Crystal record: Lu3NTe3 (P-62m)

Lu3NTe3 was built from Sc3NTe3 (P-62m; itself a randomly generated crystal) by replacing Sc by Lu.

How was it computed?
PBEsol: plane-wave DFT (VASP), gave the structure
HSE06: hybrid DFT (VASP), at the PBEsol geometry
PET-OMat-S: machine-learned potential, relaxed for itself
r2SCAN: meta-GGA DFT (VASP), at the PBEsol geometry

Computing times, on virtual CPUs of a shared server
Method | k-points | One run
PBEsol (VASP) | 6×6×10 | 4.3 min on 1 CPU
r2SCAN (VASP) | 6×6×10 | 9.2 min on 2 CPUs
HSE06 (VASP) | 4×4×6 | 16 min on 16 CPUs
PET-OMat-S | n/a | under 1 s on 1 CPU
One run is the wall time to compute the 7-atom cell from scratch, at fixed geometry with those k-points, plus any analysis of its bands, orbitals and charges, which differs between methods.

Spin-orbit coupling is left out of the properties listed below, though the crystal holds Te.

Where are the atoms?
data_Lu3NTe3
_symmetry_space_group_name_H-M 'P-62m'
_symmetry_Int_Tables_number 189
_cell_length_a 7.284
_cell_length_b 7.284
_cell_length_c 3.924
_cell_angle_alpha 90
_cell_angle_beta 90
_cell_angle_gamma 120
loop_
_atom_site_label
_atom_site_fract_x
_atom_site_fract_y
_atom_site_fract_z
N1 0 0 0.5
Lu1 0 0.2777 0.5
Te1 0 0.6232 0

Lu has 1 N at 2.02 and 6 Te at 3.15 to 3.19 Å.

What does the calculation predict?
Band gap (eV): PBEsol gives 0.00, HSE06 gives 0.67, r2SCAN gives 0.29
Formation energy (eV/atom): PBEsol gives −1.331, PET-OMat-S gives −1.325
Volume per atom (Å³): PBEsol gives 25.76, PET-OMat-S gives 27.03
Bulk modulus (GPa): PET-OMat-S gives 44
Highest TO phonon at Γ (cm⁻¹): PET-OMat-S gives 665

It has no band gap in PBEsol.

What is known of its stability?
At 0 K, local-orbital PBE in the program SIESTA finds no imaginary vibration at the zone centre.